Relaxed structures: Cu2SnCl6

In Cu2SnCl6, one Cu atom in 8 (site 2 of 2) was replaced by Ag, Cd or Pb. All runs used one cell of 36 atoms, in which the atoms and the lattice relaxed.

Ag substituting for Cu (site 2 of 2) in Cu2SnCl6 (R3), 1 in 8, relaxed in r2SCAN+D3(BJ):
{"group": "R3", "cell": {"a": 12.811, "c": 17.572}, "sites": [["Ag", "3a", 0, 0, 0.1636], ["Cl", "9b", 0.0008, 0.656, 0.3158], ["Cl", "9b", 0.0055, 0.8423, 0.813], ["Cl", "9b", 0.0104, 0.1762, 0.6502], ["Cl", "9b", 0.0126, 0.3359, 0.8171], ["Cl", "9b", 0.1407, 0.6697, 0.8177], ["Cl", "9b", 0.1585, 0.0037, 0.3163], ["Cl", "9b", 0.16, 0.1573, 0.4803], ["Cl", "9b", 0.1662, 0.49, 0.6574], ["Cu", "3a", 0, 0, 0.9998], ["Cu", "9b", 0.0014, 0.4997, 0.9915], ["Cu", "9b", 0.1665, 0.3338, 0.4765], ["Sn", "3a", 0, 0, 0.4003], ["Sn", "9b", 0.0045, 0.5048, 0.4021]]}

Ag substituting for Cu (site 2 of 2) in Cu2SnCl6 (R3), 1 in 8, relaxed in rVV10:
{"group": "R3", "cell": {"a": 12.948, "c": 17.709}, "sites": [["Ag", "3a", 0, 0, 0.1652], ["Cl", "9b", 0.0005, 0.806, 0.1518], ["Cl", "9b", 0.0044, 0.8438, 0.8147], ["Cl", "9b", 0.009, 0.1722, 0.6491], ["Cl", "9b", 0.0095, 0.6746, 0.6479], ["Cl", "9b", 0.0113, 0.3382, 0.8185], ["Cl", "9b", 0.1625, 0.006, 0.3156], ["Cl", "9b", 0.1636, 0.1592, 0.4822], ["Cl", "9b", 0.1637, 0.4913, 0.6558], ["Cu", "3a", 0, 0, 0.9965], ["Cu", "9b", 0.0013, 0.4995, 0.9881], ["Cu", "9b", 0.1664, 0.334, 0.4791], ["Sn", "3a", 0, 0, 0.401], ["Sn", "9b", 0.004, 0.5046, 0.4022]]}

Ag substituting for Cu (site 2 of 2) in Cu2SnCl6 (R3), 1 in 8, relaxed in r2SCAN+rVV10:
{"group": "R3", "cell": {"a": 12.792, "c": 17.486}, "sites": [["Ag", "3a", 0, 0, 0.1641], ["Cl", "9b", 0.0001, 0.6555, 0.3154], ["Cl", "9b", 0.0057, 0.843, 0.8134], ["Cl", "9b", 0.0102, 0.1755, 0.6498], ["Cl", "9b", 0.0122, 0.3364, 0.8174], ["Cl", "9b", 0.1403, 0.6692, 0.8179], ["Cl", "9b", 0.1589, 0.0041, 0.316], ["Cl", "9b", 0.1608, 0.1572, 0.4805], ["Cl", "9b", 0.1655, 0.4901, 0.657], ["Cu", "3a", 0, 0, 0.9998], ["Cu", "9b", 0.0015, 0.5, 0.9913], ["Cu", "9b", 0.1669, 0.3338, 0.4769], ["Sn", "3a", 0, 0, 0.4003], ["Sn", "9b", 0.0045, 0.5045, 0.4021]]}

Cd substituting for Cu (site 2 of 2) in Cu2SnCl6 (R3), 1 in 8, spin-polarized, relaxed in r2SCAN+D3(BJ):
{"group": "R3", "cell": {"a": 12.751, "c": 17.964}, "sites": [["Cd", "3a", 0, 0, 0.218], ["Cl", "9b", 0.0061, 0.3368, 0.8091], ["Cl", "9b", 0.0104, 0.6709, 0.6545], ["Cl", "9b", 0.0117, 0.1725, 0.6507], ["Cl", "9b", 0.0154, 0.8428, 0.813], ["Cl", "9b", 0.1605, 0.6702, 0.8103], ["Cl", "9b", 0.1626, 0.0009, 0.3116], ["Cl", "9b", 0.1644, 0.4892, 0.6495], ["Cl", "9b", 0.1656, 0.6745, 0.1568], ["Cu", "3a", 0, 0, 0.9879], ["Cu", "9b", 0.1663, 0.8286, 0.475], ["Cu", "9b", 0.1667, 0.8294, 0.3224], ["Sn", "3a", 0, 0, 0.4182], ["Sn", "9b", 0.1651, 0.3335, 0.7317]]}

Cd substituting for Cu (site 2 of 2) in Cu2SnCl6 (R3), 1 in 8, spin-polarized, relaxed in rVV10:
{"group": "R3", "cell": {"a": 12.884, "c": 18.137}, "sites": [["Cd", "3a", 0, 0, 0.2164], ["Cl", "9b", 0.0004, 0.6756, 0.9866], ["Cl", "9b", 0.0009, 0.3292, 0.1442], ["Cl", "9b", 0.0012, 0.8246, 0.1443], ["Cl", "9b", 0.0092, 0.1688, 0.6495], ["Cl", "9b", 0.0135, 0.8452, 0.8142], ["Cl", "9b", 0.1618, 0.4911, 0.648], ["Cl", "9b", 0.1632, 0.6769, 0.159], ["Cl", "9b", 0.1654, 0.0038, 0.3115], ["Cu", "3a", 0, 0, 0.9828], ["Cu", "9b", 0.1656, 0.8295, 0.3177], ["Cu", "9b", 0.1663, 0.8286, 0.4795], ["Sn", "3a", 0, 0, 0.4196], ["Sn", "9b", 0.1652, 0.3337, 0.7316]]}

Cd substituting for Cu (site 2 of 2) in Cu2SnCl6 (R3), 1 in 8, spin-polarized, relaxed in r2SCAN+rVV10:
{"group": "R3", "cell": {"a": 12.731, "c": 17.877}, "sites": [["Cd", "3a", 0, 0, 0.218], ["Cl", "9b", 0.0062, 0.3375, 0.8094], ["Cl", "9b", 0.0102, 0.6702, 0.6541], ["Cl", "9b", 0.0115, 0.172, 0.6503], ["Cl", "9b", 0.0153, 0.8432, 0.8133], ["Cl", "9b", 0.1598, 0.6693, 0.8102], ["Cl", "9b", 0.1635, 0.002, 0.3119], ["Cl", "9b", 0.164, 0.4891, 0.6489], ["Cl", "9b", 0.1654, 0.6753, 0.1572], ["Cu", "3a", 0, 0, 0.9874], ["Cu", "9b", 0.1664, 0.8288, 0.4753], ["Cu", "9b", 0.1666, 0.8297, 0.3224], ["Sn", "3a", 0, 0, 0.4185], ["Sn", "9b", 0.1651, 0.3334, 0.7315]]}

Pb substituting for Cu (site 2 of 2) in Cu2SnCl6 (R3), 1 in 8, spin-polarized, relaxed in r2SCAN+D3(BJ):
{"group": "R3", "cell": {"a": 12.878, "c": 18.328}, "sites": [["Cl", "9b", 0.0007, 0.81, 0.1387], ["Cl", "9b", 0.0021, 0.8319, 0.4911], ["Cl", "9b", 0.0025, 0.6623, 0.3171], ["Cl", "9b", 0.0083, 0.8422, 0.8081], ["Cl", "9b", 0.0124, 0.1735, 0.6504], ["Cl", "9b", 0.0166, 0.3367, 0.8093], ["Cl", "9b", 0.168, 0.4935, 0.9875], ["Cl", "9b", 0.1704, 0.4872, 0.6513], ["Cu", "3a", 0, 0, 0.9898], ["Cu", "9b", 0.1643, 0.3357, 0.3258], ["Cu", "9b", 0.1653, 0.3387, 0.4742], ["Pb", "3a", 0, 0, 0.2177], ["Sn", "3a", 0, 0, 0.4207], ["Sn", "9b", 0.0052, 0.5072, 0.3962]]}

Pb substituting for Cu (site 2 of 2) in Cu2SnCl6 (R3), 1 in 8, spin-polarized, relaxed in rVV10:
{"group": "R3", "cell": {"a": 12.988, "c": 18.458}, "sites": [["Cl", "9b", 0.0023, 0.6684, 0.6492], ["Cl", "9b", 0.0062, 0.8138, 0.1383], ["Cl", "9b", 0.0075, 0.8439, 0.8103], ["Cl", "9b", 0.0095, 0.1688, 0.6495], ["Cl", "9b", 0.0153, 0.3396, 0.8112], ["Cl", "9b", 0.161, 0.667, 0.1605], ["Cl", "9b", 0.1675, 0.4885, 0.6485], ["Cl", "9b", 0.1676, 0.4889, 0.9872], ["Cu", "3a", 0, 0, 0.9843], ["Cu", "9b", 0.1633, 0.3338, 0.3216], ["Cu", "9b", 0.1647, 0.3389, 0.479], ["Pb", "3a", 0, 0, 0.2169], ["Sn", "3a", 0, 0, 0.4219], ["Sn", "9b", 0.0046, 0.5068, 0.396]]}

Pb substituting for Cu (site 2 of 2) in Cu2SnCl6 (R3), 1 in 8, spin-polarized, relaxed in r2SCAN+rVV10:
{"group": "R3", "cell": {"a": 12.853, "c": 18.225}, "sites": [["Cl", "9b", 0.001, 0.8309, 0.4914], ["Cl", "9b", 0.0017, 0.8106, 0.1385], ["Cl", "9b", 0.0019, 0.6623, 0.3165], ["Cl", "9b", 0.0084, 0.8425, 0.8086], ["Cl", "9b", 0.012, 0.1727, 0.65], ["Cl", "9b", 0.0168, 0.3375, 0.8098], ["Cl", "9b", 0.1679, 0.4922, 0.9879], ["Cl", "9b", 0.1697, 0.4871, 0.6506], ["Cu", "3a", 0, 0, 0.9892], ["Cu", "9b", 0.1641, 0.3352, 0.3257], ["Cu", "9b", 0.1651, 0.3385, 0.4748], ["Pb", "3a", 0, 0, 0.2178], ["Sn", "3a", 0, 0, 0.4208], ["Sn", "9b", 0.0052, 0.5071, 0.396]]}
